Relaxed point defects in MgIn2GeN4 (I-42m)

Each is one defect in a periodic cell, named by the atoms that it adds and removes. Nearby atoms may have rearranged, and its site needn't be the most stable one. Unless it was free, the lattice is the bulk crystal's, which may come from another functional.

Ge in place of one N atom (Ge9In16Mg8N31, charge +4, atomic moments summing to 0.7 μB), loosely relaxed in r2SCAN:
64
Lattice="-9.6757 0 0 0 -9.6757 0 -4.8378 -4.8378 9.2946" pbc="T T T"
Mg -4.871 -4.867 -0.001
Ge -2.449 -2.446 0.022
N -6.152 -8.365 0.979
N -1.315 -8.42 1.016
N -8.37 -6.143 0.965
N -3.521 -6.146 0.986
N -6.149 -3.518 0.988
N -1.3 -3.544 1.022
N -8.428 -1.31 1.018
N -3.544 -1.296 1.021
In -7.194 -9.728 2.161
In -4.827 -7.261 2.242
In -9.727 -7.185 2.156
In -7.264 -4.828 2.24
In -2.453 -9.686 2.324
In -2.421 -4.851 2.276
In -9.691 -2.453 2.325
In -4.853 -2.417 2.275
N -5.724 -5.722 3.364
N -10.766 -10.765 3.614
N -6.064 -10.818 3.586
N -3.797 -8.578 3.585
N -10.817 -6.064 3.584
N -8.576 -3.798 3.582
N -3.58 -3.579 3.568
Ge -8.071 -8.057 4.527
Ge -4.681 -4.673 4.525
Ge -4.941 -9.676 4.558
Mg -2.491 -7.312 4.622
Ge -9.681 -4.933 4.557
Mg -7.316 -2.49 4.623
Mg -12.063 -12.055 4.681
Ge -9.851 -9.851 4.91
Mg -6.379 -6.376 5.08
N -6.259 -8.454 5.475
N -8.467 -6.249 5.488
N -3.836 -5.998 5.62
N -6.005 -3.835 5.626
N -3.855 -10.748 5.665
N -10.753 -3.846 5.659
N -8.583 -10.9 5.758
N -10.896 -8.577 5.756
In -4.892 -12.145 6.93
In -12.146 -4.889 6.926
In -9.735 -12.208 7.019
In -12.203 -9.736 7.016
In -7.311 -9.721 7.048
In -9.725 -7.307 7.056
In -4.799 -7.273 7.088
In -7.28 -4.807 7.09
N -13.243 -13.245 8.202
N -11.004 -11.009 8.223
N -6.128 -11.009 8.236
N -6.175 -6.179 8.24
N -11.012 -6.125 8.238
N -8.407 -13.244 8.299
N -13.232 -8.398 8.291
N -8.397 -8.399 8.285
Ge -12.129 -12.125 9.228
Ge -7.256 -12.097 9.288
Mg -4.875 -9.688 9.285
Ge -12.099 -7.251 9.288
Mg -9.696 -4.871 9.293
Mg -4.858 -4.853 9.269

Ge in place of one Mg atom (Ge9In16Mg7N32, charge +2), relaxed in r2SCAN:
64
Lattice="-9.6757 0 0 0 -9.6757 0 -4.8378 -4.8378 9.2946" pbc="T T T"
Ge -7.28 -7.28 0.05
Mg -4.838 -4.837 -0.001
Ge -2.396 -2.395 0.049
N -1.183 -8.492 0.976
N -6.153 -8.398 1.038
N -8.398 -6.154 1.036
N -3.482 -6.191 1.022
N -6.191 -3.483 1.023
N -1.278 -3.521 1.037
N -3.521 -1.276 1.036
N -8.493 -1.182 0.974
In -4.832 -7.266 2.314
In -7.264 -4.835 2.313
In -2.408 -4.843 2.314
In -4.84 -2.41 2.314
In -7.257 -9.653 2.364
In -2.418 -9.698 2.364
In -9.651 -7.258 2.364
In -9.697 -2.42 2.364
N -10.787 -10.792 3.643
N -5.959 -10.795 3.61
N -8.561 -8.565 3.645
N -3.71 -8.558 3.611
N -10.792 -5.965 3.611
N -5.955 -5.959 3.582
N -8.555 -3.716 3.61
N -3.715 -3.72 3.582
Mg -7.262 -12.088 4.649
Ge -4.838 -9.675 4.647
Mg -12.091 -7.26 4.649
Mg -7.252 -7.25 4.642
Ge -9.676 -4.837 4.647
Ge -4.838 -4.837 4.608
Mg -2.425 -2.423 4.643
Ge -9.678 -9.676 4.686
N -5.951 -3.724 5.649
N -8.557 -10.794 5.712
N -3.72 -10.8 5.684
N -10.795 -8.555 5.711
N -5.956 -8.551 5.682
N -8.55 -5.954 5.684
N -3.725 -5.95 5.651
N -10.799 -3.719 5.682
In -4.86 -12.097 6.929
In -4.815 -7.255 6.929
In -12.096 -4.86 6.929
In -7.253 -4.815 6.93
In -9.68 -12.104 6.98
In -12.103 -9.681 6.98
In -7.246 -9.672 6.979
In -9.67 -7.247 6.979
N -13.327 -13.33 8.319
N -8.358 -13.238 8.257
N -11.026 -11.029 8.271
N -6.112 -10.993 8.257
N -13.235 -8.36 8.257
N -8.322 -8.325 8.27
N -10.99 -6.115 8.257
N -6.021 -6.024 8.32
Ge -7.231 -12.119 9.243
Ge -12.119 -7.231 9.243
Mg -4.838 -9.675 9.293
Mg -9.676 -4.837 9.293
Ge -4.838 -4.837 9.292

Ge in place of one In atom (Ge9In15Mg8N32, charge +1), relaxed in r2SCAN:
64
Lattice="-9.6757 0 0 0 -9.6757 0 -4.8378 -4.8378 9.2946" pbc="T T T"
Mg -9.664 -9.66 0.022
Mg -4.829 -9.667 0
Ge -7.294 -7.3 0.016
Ge -2.384 -7.207 0.014
Mg -4.849 -4.839 0
Mg -0.014 -4.844 0.023
Ge -7.267 -2.422 0.005
Ge -2.412 -2.409 0.004
N -6.142 -8.376 1.031
N -3.534 -6.131 1.029
N -6.157 -3.553 1.04
N -1.299 -3.53 1.039
N -8.379 -1.3 1.038
N -3.519 -1.278 1.037
N -1.187 -8.236 1.174
N -8.49 -6.27 1.174
In -7.274 -9.66 2.306
In -2.406 -9.657 2.33
Ge -9.675 -7.253 2.317
In -4.837 -7.255 2.312
In -7.269 -4.852 2.331
In -2.402 -4.848 2.306
In -9.676 -2.416 2.325
In -4.837 -2.416 2.318
N -8.694 -8.441 3.462
N -10.658 -6.072 3.463
N -10.796 -10.789 3.608
N -5.974 -10.775 3.597
N -3.72 -8.553 3.599
N -5.952 -5.959 3.599
N -8.552 -3.721 3.606
N -3.698 -3.737 3.598
Mg -7.263 -12.081 4.634
Ge -4.844 -9.664 4.632
Ge -9.723 -9.636 4.623
Mg -2.41 -7.265 4.613
Mg -7.269 -7.24 4.612
Ge -9.63 -4.871 4.621
Ge -4.833 -4.843 4.633
Mg -2.414 -2.425 4.634
N -8.576 -10.742 5.649
N -10.775 -3.764 5.645
N -3.723 -10.789 5.657
N -10.807 -8.535 5.684
N -5.976 -8.543 5.653
N -8.546 -5.972 5.684
N -3.702 -5.964 5.655
N -5.955 -3.719 5.655
In -4.838 -12.093 6.942
In -9.676 -12.091 6.966
In -12.109 -9.674 6.963
In -7.256 -9.658 6.969
In -9.676 -7.254 6.989
In -4.838 -7.254 6.966
In -12.092 -4.85 6.967
In -7.242 -4.834 6.963
N -13.23 -13.224 8.246
N -6.117 -10.963 8.248
N -8.328 -13.194 8.284
N -11.023 -10.993 8.285
N -13.223 -8.393 8.276
N -8.372 -8.372 8.275
N -10.977 -6.14 8.276
N -6.125 -6.117 8.277

In in place of one N atom (Ge8In17Mg8N31, charge +2), relaxed in r2SCAN:
64
Lattice="-9.6757 0 0 0 -9.6757 0 -4.8378 -4.8378 9.2946" pbc="T T T"
Ge -2.433 -7.255 0.002
N -6.109 -8.358 0.922
N -8.367 -6.078 0.889
N -1.318 -8.41 1.006
N -3.53 -6.132 1.007
N -6.139 -3.525 1.008
N -1.304 -3.531 1.02
N -8.422 -1.316 1.007
N -3.532 -1.302 1.027
In -7.224 -9.67 2.122
In -9.656 -7.207 2.112
In -7.273 -4.845 2.249
In -2.421 -9.692 2.338
In -4.837 -7.27 2.255
In -2.404 -4.849 2.292
In -9.695 -2.434 2.337
In -4.857 -2.399 2.295
N -5.767 -5.767 3.422
N -10.803 -10.814 3.649
N -6.065 -10.778 3.576
N -3.775 -8.582 3.577
N -10.783 -6.055 3.568
N -8.576 -3.783 3.577
N -3.609 -3.602 3.567
In -8.15 -8.102 4.269
Ge -4.697 -4.7 4.547
Ge -4.917 -9.667 4.589
Mg -2.461 -7.319 4.622
Ge -9.681 -4.909 4.585
Mg -7.318 -2.473 4.629
Mg -12.084 -12.076 4.688
Ge -9.795 -9.836 4.889
Mg -6.456 -6.429 5.133
N -6.109 -8.479 5.577
N -8.504 -6.103 5.586
N -3.799 -5.988 5.625
N -5.994 -3.816 5.633
N -3.841 -10.787 5.663
N -10.796 -3.833 5.659
N -8.598 -10.983 5.805
N -10.949 -8.609 5.784
In -4.898 -12.138 6.947
In -12.137 -4.894 6.946
In -9.745 -12.232 7.036
In -12.215 -9.743 7.021
In -7.318 -9.725 6.987
In -9.732 -7.318 7.004
In -4.787 -7.301 7.055
In -7.313 -4.787 7.075
N -13.241 -13.242 8.217
N -10.994 -10.999 8.224
N -6.151 -10.999 8.245
N -6.168 -6.171 8.214
N -8.407 -13.252 8.334
N -13.239 -8.395 8.305
N -8.392 -8.396 8.263
N -11.001 -6.146 8.252
Ge -12.116 -12.103 9.222
Mg -9.698 -9.696 9.277
Mg -4.89 -9.665 9.268
Ge -12.1 -7.268 9.293
Ge -7.283 -7.279 9.293
Mg -9.679 -4.886 9.292
Mg -4.865 -4.858 9.265

In in place of one N atom (Ge8In17Mg8N31, charge +4), loosely relaxed in r2SCAN:
64
Lattice="-9.6757 0 0 0 -9.6757 0 -4.8378 -4.8378 9.2946" pbc="T T T"
Mg -4.861 -4.858 0.01
Ge -7.244 -2.44 0
N -6.155 -8.369 1.002
N -1.34 -8.424 0.978
N -8.372 -6.147 0.984
N -3.538 -6.137 1.025
N -1.304 -3.554 0.978
N -6.143 -3.533 1.024
N -8.435 -1.333 0.99
N -3.553 -1.304 0.976
In -7.186 -9.788 2.137
In -9.794 -7.17 2.119
In -2.485 -9.686 2.28
In -4.84 -7.264 2.283
In -7.266 -4.842 2.277
In -2.414 -4.834 2.276
In -9.691 -2.487 2.286
In -4.838 -2.41 2.275
N -5.839 -5.838 3.485
N -10.863 -10.859 3.552
N -6.014 -10.802 3.596
N -3.757 -8.575 3.589
N -10.798 -6.016 3.593
N -8.571 -3.763 3.587
N -3.642 -3.641 3.554
In -8.058 -8.038 4.367
Ge -4.724 -4.721 4.547
Ge -4.889 -9.666 4.596
Mg -2.471 -7.279 4.602
Ge -9.669 -4.885 4.595
Mg -7.28 -2.475 4.605
Mg -2.452 -2.442 4.671
Ge -9.972 -9.973 4.84
Mg -6.396 -6.382 5.301
N -6.096 -8.477 5.585
N -8.492 -6.089 5.599
N -3.808 -5.993 5.639
N -5.996 -3.815 5.648
N -8.58 -10.828 5.676
N -3.8 -10.773 5.668
N -10.816 -8.571 5.674
N -10.779 -3.794 5.658
In -4.875 -12.139 6.941
In -12.138 -4.874 6.936
In -9.739 -12.167 6.998
In -12.156 -9.738 6.997
In -7.277 -9.692 7.025
In -9.695 -7.274 7.039
In -4.74 -7.315 7.096
In -7.323 -4.745 7.11
N -13.233 -13.238 8.221
N -10.989 -10.995 8.243
N -6.151 -11.012 8.23
N -6.175 -6.181 8.176
N -11.015 -6.146 8.236
N -8.452 -13.198 8.309
N -13.184 -8.433 8.296
N -8.404 -8.41 8.265
Ge -12.121 -12.122 9.245
Mg -4.865 -4.862 9.242
Ge -7.289 -12.074 9.291
Mg -4.864 -9.704 9.267
Ge -7.281 -7.283 9.272
Mg -9.715 -4.863 9.28

In in place of one N atom (Ge8In17Mg8N31, charge -2), loosely relaxed in r2SCAN:
64
Lattice="-9.6757 0 0 0 -9.6757 0 -4.8378 -4.8378 9.2946" pbc="T T T"
Mg -9.665 -9.666 0.029
Ge -2.474 -7.213 0.01
N -6.055 -8.395 0.849
N -8.395 -6.074 0.906
N -8.381 -1.395 0.903
N -1.347 -8.362 0.978
N -6.121 -3.572 1.031
N -1.312 -3.539 1
N -3.533 -1.319 0.993
N -3.573 -6.114 1.056
In -7.157 -9.797 2.092
In -9.729 -7.169 2.208
In -2.423 -9.68 2.298
In -4.915 -7.293 2.306
In -7.29 -4.873 2.301
In -2.425 -4.822 2.317
In -4.801 -2.454 2.299
In -9.682 -2.404 2.296
N -10.949 -10.942 3.596
N -5.902 -10.871 3.595
N -3.74 -8.568 3.574
N -10.834 -5.916 3.637
N -5.828 -5.808 3.551
N -8.575 -3.718 3.581
N -3.662 -3.679 3.609
In -8.196 -8.372 3.901
Ge -4.839 -9.693 4.623
Mg -2.44 -7.285 4.628
Ge -4.752 -4.758 4.637
Mg -7.288 -2.42 4.624
Ge -9.871 -9.862 4.729
Ge -9.703 -4.789 4.661
Mg -2.475 -2.455 4.691
Mg -6.868 -6.688 5.038
N -3.762 -10.833 5.685
N -10.97 -8.635 5.747
N -5.879 -8.542 5.722
N -3.724 -5.954 5.679
N -10.861 -3.719 5.702
N -5.954 -3.72 5.673
N -8.635 -10.956 5.769
N -8.573 -5.737 5.826
In -9.647 -7.315 6.822
In -7.314 -9.676 6.882
In -4.875 -12.086 6.993
In -12.187 -9.744 7.018
In -4.761 -7.267 7.039
In -12.094 -4.878 6.996
In -9.735 -12.182 7.051
In -7.227 -4.704 7.101
N -13.233 -13.227 8.247
N -6.196 -10.956 8.238
N -8.392 -8.385 8.226
N -10.949 -6.22 8.21
N -8.406 -13.208 8.344
N -10.991 -10.975 8.268
N -13.225 -8.428 8.293
N -6.13 -6.137 8.252
Mg -4.894 -9.658 9.243
Ge -12.056 -7.337 9.249
Mg -9.65 -4.914 9.226
Ge -12.108 -12.099 9.268
Mg -9.682 -9.681 9.268
Ge -7.27 -7.277 9.256

In in place of one N atom (Ge8In17Mg8N31, charge +3, atomic moments summing to 0.7 μB), loosely relaxed in r2SCAN:
64
Lattice="-9.6757 0 0 0 -9.6757 0 -4.8378 -4.8378 9.2946" pbc="T T T"
Ge -2.443 -7.244 -0.001
N -8.369 -6.108 0.93
N -6.134 -8.361 0.963
N -1.331 -8.42 0.99
N -3.536 -6.135 1.017
N -6.142 -3.529 1.018
N -1.303 -3.543 0.998
N -8.432 -1.328 0.994
N -3.541 -1.304 1.003
In -7.197 -9.742 2.122
In -9.736 -7.176 2.104
In -2.45 -9.693 2.312
In -4.839 -7.266 2.271
In -7.269 -4.844 2.265
In -2.411 -4.84 2.282
In -9.697 -2.46 2.313
In -4.845 -2.407 2.285
N -5.807 -5.806 3.459
N -10.825 -10.831 3.606
N -6.039 -10.794 3.587
N -3.766 -8.58 3.582
N -10.794 -6.033 3.581
N -8.575 -3.773 3.582
N -3.624 -3.621 3.565
In -8.1 -8.054 4.313
Ge -4.711 -4.713 4.547
Ge -4.903 -9.667 4.591
Mg -2.466 -7.299 4.612
Ge -9.677 -4.895 4.591
Mg -7.298 -2.478 4.62
Mg -12.101 -12.092 4.68
Ge -9.857 -9.889 4.853
Mg -6.424 -6.4 5.238
N -6.104 -8.48 5.58
N -8.502 -6.094 5.596
N -3.805 -5.992 5.633
N -5.996 -3.821 5.643
N -3.821 -10.781 5.666
N -10.885 -8.59 5.733
N -10.789 -3.814 5.661
N -8.587 -10.919 5.752
In -4.888 -12.139 6.944
In -12.139 -4.885 6.942
In -9.744 -12.196 7.015
In -12.178 -9.741 7.001
In -7.298 -9.71 7.004
In -9.716 -7.296 7.022
In -4.763 -7.312 7.076
In -7.324 -4.763 7.096
N -13.237 -13.24 8.218
N -10.991 -10.996 8.233
N -6.151 -11.006 8.237
N -6.175 -6.179 8.187
N -11.008 -6.144 8.245
N -8.435 -13.223 8.325
N -13.207 -8.416 8.296
N -8.4 -8.404 8.263
Ge -12.119 -12.11 9.231
Mg -4.867 -4.862 9.247
Mg -9.699 -9.695 9.292
Mg -4.878 -9.684 9.264
Ge -12.089 -7.275 9.292
Ge -7.284 -7.283 9.281
Mg -9.698 -4.876 9.289

In in place of one N atom (Ge8In17Mg8N31, charge +1, atomic moments summing to 0.7 μB), loosely relaxed in r2SCAN:
64
Lattice="-9.6757 0 0 0 -9.6757 0 -4.8378 -4.8378 9.2946" pbc="T T T"
Ge -7.251 -2.424 0.011
N -6.088 -8.365 0.891
N -8.385 -6.089 0.898
N -1.336 -8.408 0.987
N -3.54 -6.134 0.998
N -6.132 -3.529 1.015
N -1.306 -3.525 1.018
N -8.393 -1.296 1.024
N -3.536 -1.302 1.017
In -9.703 -7.209 2.141
In -7.153 -9.677 2.159
In -7.281 -4.851 2.25
In -2.424 -9.689 2.331
In -4.849 -7.274 2.256
In -2.42 -4.841 2.286
In -9.69 -2.418 2.334
In -4.837 -2.415 2.3
N -5.765 -5.76 3.427
N -10.826 -10.825 3.646
N -6.008 -10.829 3.601
N -3.775 -8.581 3.579
N -10.829 -6.014 3.577
N -8.578 -3.774 3.576
N -3.607 -3.61 3.584
In -8.147 -8.136 4.159
Ge -4.896 -9.681 4.607
Mg -2.47 -7.31 4.627
Ge -9.689 -4.903 4.583
Ge -4.705 -4.701 4.561
Mg -7.32 -2.464 4.631
Mg -12.08 -12.084 4.694
Ge -9.823 -9.797 4.862
Mg -6.465 -6.493 5.103
N -6.065 -8.502 5.617
N -8.501 -6.102 5.569
N -3.805 -5.986 5.638
N -5.995 -3.803 5.636
N -3.815 -10.799 5.679
N -10.794 -3.826 5.669
N -8.617 -10.958 5.787
N -10.98 -8.604 5.8
In -12.136 -4.892 6.949
In -9.747 -12.211 7.028
In -4.898 -12.133 6.952
In -12.222 -9.737 7.046
In -7.319 -9.718 6.971
In -9.726 -7.318 6.976
In -4.786 -7.312 7.07
In -7.303 -4.799 7.055
N -13.243 -13.242 8.218
N -10.998 -10.995 8.236
N -6.161 -10.994 8.241
N -10.993 -6.152 8.245
N -6.159 -6.16 8.226
N -8.408 -13.255 8.302
N -13.237 -8.389 8.339
N -8.395 -8.39 8.258
Ge -12.12 -12.105 9.232
Ge -7.284 -12.097 9.281
Mg -9.7 -9.691 9.273
Mg -4.896 -9.667 9.272
Ge -7.281 -7.274 9.286
Mg -9.671 -4.887 9.27
Mg -4.854 -4.85 9.28

In in place of one N atom (Ge8In17Mg8N31, charge -1, atomic moments summing to 0.6 μB), loosely relaxed in r2SCAN:
64
Lattice="-9.6757 0 0 0 -9.6757 0 -4.8378 -4.8378 9.2946" pbc="T T T"
Mg -9.668 -9.662 0.031
N -6.027 -8.374 0.84
N -8.392 -6.053 0.887
N -1.364 -8.369 0.97
N -3.571 -6.117 1.039
N -6.124 -3.564 1.033
N -1.311 -3.524 1.018
N -8.375 -1.362 0.964
N -3.528 -1.313 1.007
In -7.016 -9.824 2.08
In -9.779 -7.115 2.158
In -2.421 -9.675 2.313
In -4.888 -7.283 2.298
In -7.295 -4.865 2.291
In -2.434 -4.819 2.307
In -4.789 -2.464 2.298
In -9.683 -2.403 2.323
N -5.834 -5.817 3.539
N -10.932 -10.916 3.621
N -5.886 -10.887 3.615
N -3.744 -8.566 3.586
N -10.851 -5.916 3.627
N -8.573 -3.73 3.593
N -3.662 -3.685 3.615
In -8.263 -8.403 3.746
Ge -4.84 -9.693 4.635
Mg -2.441 -7.28 4.636
Ge -9.707 -4.817 4.647
Ge -4.761 -4.761 4.64
Mg -7.29 -2.426 4.631
Mg -2.468 -2.457 4.702
Ge -9.887 -9.845 4.787
Mg -6.843 -6.768 4.984
N -3.762 -10.822 5.701
N -5.903 -8.553 5.727
N -3.731 -5.957 5.677
N -10.84 -3.742 5.704
N -5.959 -3.723 5.67
N -8.628 -10.934 5.772
N -10.963 -8.609 5.783
N -8.568 -5.859 5.752
In -7.311 -9.68 6.905
In -9.682 -7.304 6.902
In -9.738 -12.179 7.048
In -4.881 -12.095 6.994
In -12.201 -9.733 7.048
In -4.774 -7.258 7.028
In -12.107 -4.874 6.996
In -7.236 -4.752 7.05
N -6.19 -10.957 8.242
N -8.382 -8.377 8.235
N -10.964 -6.19 8.241
N -13.236 -13.227 8.254
N -8.391 -13.224 8.302
N -10.99 -10.974 8.268
N -13.237 -8.392 8.307
N -6.129 -6.136 8.253
Mg -4.9 -9.64 9.244
Mg -9.626 -4.897 9.221
Ge -12.11 -12.095 9.264
Ge -7.314 -12.061 9.283
Mg -9.685 -9.679 9.267
Ge -12.071 -7.313 9.275
Ge -7.262 -7.264 9.266

In in place of one Mg atom (Ge8In17Mg7N32, charge +1), loosely relaxed in r2SCAN:
64
Lattice="-9.6757 0 0 0 -9.6757 0 -4.8378 -4.8378 9.2946" pbc="T T T"
In -9.674 -9.675 0.002
Ge -7.241 -7.24 0.01
Ge -2.436 -2.434 0.013
N -6.143 -8.377 1.032
N -8.378 -6.142 1.031
N -3.538 -6.136 1.03
N -6.136 -3.538 1.032
N -1.297 -3.533 1.033
N -3.533 -1.296 1.032
N -1.327 -8.347 1.076
N -8.347 -1.328 1.077
In -4.837 -7.252 2.323
In -7.25 -4.839 2.323
In -2.422 -4.838 2.325
In -4.836 -2.424 2.325
In -7.229 -9.662 2.358
In -2.445 -9.689 2.358
In -9.661 -7.231 2.358
In -9.688 -2.447 2.359
N -10.79 -10.794 3.615
N -5.945 -10.804 3.62
N -8.557 -8.561 3.615
N -3.727 -8.55 3.62
N -5.955 -5.96 3.615
N -10.8 -5.95 3.621
N -8.546 -3.73 3.619
N -3.716 -3.72 3.616
Mg -2.419 -12.093 4.648
Ge -4.839 -9.675 4.647
Mg -7.257 -7.255 4.648
Mg -2.42 -7.256 4.644
Ge -9.675 -4.837 4.647
Ge -4.838 -4.838 4.642
Mg -7.257 -2.418 4.644
Ge -9.676 -9.675 4.652
N -8.557 -10.794 5.68
N -3.713 -10.785 5.675
N -10.795 -8.556 5.678
N -5.964 -8.565 5.673
N -8.565 -5.962 5.675
N -3.722 -5.954 5.679
N -10.784 -3.711 5.673
N -5.955 -3.721 5.677
In -4.851 -12.07 6.934
In -4.824 -7.283 6.936
In -12.068 -4.851 6.934
In -7.281 -4.825 6.937
In -9.675 -12.09 6.969
In -12.089 -9.676 6.968
In -7.26 -9.676 6.969
In -9.674 -7.262 6.968
N -13.187 -13.189 8.216
N -6.161 -6.164 8.219
N -8.37 -13.217 8.262
N -10.973 -10.976 8.262
N -6.133 -10.981 8.261
N -13.214 -8.372 8.262
N -8.374 -8.378 8.263
N -10.978 -6.136 8.261
Ge -7.273 -12.076 9.28
Mg -9.676 -9.674 9.292
Mg -4.838 -9.674 9.293
Ge -12.077 -7.273 9.281
Mg -9.676 -4.837 9.293

In in place of one Ge atom (Ge7In17Mg8N32, charge -1), relaxed in r2SCAN:
64
Lattice="-9.6757 0 0 0 -9.6757 0 -4.8378 -4.8378 9.2946" pbc="T T T"
Mg -9.68 -9.673 0.022
Ge -2.418 -7.26 0.011
Ge -7.268 -2.411 0.013
N -6.116 -8.36 0.992
N -1.306 -8.372 1.049
N -8.367 -6.111 0.992
N -3.547 -6.132 1.024
N -1.319 -3.563 0.992
N -6.139 -3.539 1.028
N -3.567 -1.312 0.992
N -8.379 -1.299 1.05
In -7.231 -9.654 2.298
In -2.449 -9.695 2.298
In -4.85 -7.253 2.312
In -9.66 -7.229 2.298
In -7.257 -4.847 2.311
In -2.425 -4.829 2.312
In -9.7 -2.448 2.298
In -4.832 -2.421 2.312
N -10.941 -10.94 3.502
N -8.414 -8.412 3.502
N -5.947 -10.797 3.6
N -3.733 -8.554 3.6
N -10.799 -5.946 3.6
N -5.946 -5.945 3.609
N -8.556 -3.732 3.6
N -3.732 -3.732 3.608
In -9.679 -9.674 4.648
Ge -4.842 -9.673 4.646
Mg -7.234 -7.226 4.649
Mg -2.451 -7.226 4.642
Ge -9.679 -4.836 4.646
Ge -4.842 -4.836 4.647
Mg -7.233 -2.445 4.642
Mg -2.453 -2.444 4.649
N -3.737 -10.795 5.693
N -5.949 -8.552 5.691
N -8.559 -5.942 5.694
N -3.735 -5.942 5.685
N -10.801 -3.73 5.69
N -5.948 -3.729 5.684
N -8.415 -10.938 5.794
N -10.944 -8.41 5.791
In -9.66 -12.123 6.995
In -4.85 -12.096 6.981
In -12.127 -9.654 6.995
In -7.231 -9.693 6.996
In -4.832 -7.252 6.981
In -9.7 -7.227 6.995
In -12.1 -4.846 6.981
In -7.256 -4.827 6.981
N -10.98 -10.977 8.243
N -8.377 -8.374 8.244
N -13.22 -13.218 8.267
N -8.365 -13.241 8.3
N -6.114 -10.989 8.3
N -13.242 -8.362 8.301
N -10.992 -6.112 8.302
N -6.136 -6.133 8.267
Mg -9.68 -14.511 9.293
Ge -12.093 -12.087 9.281
Mg -9.681 -9.672 9.269
Mg -4.842 -9.674 9.293
Ge -7.267 -7.26 9.28
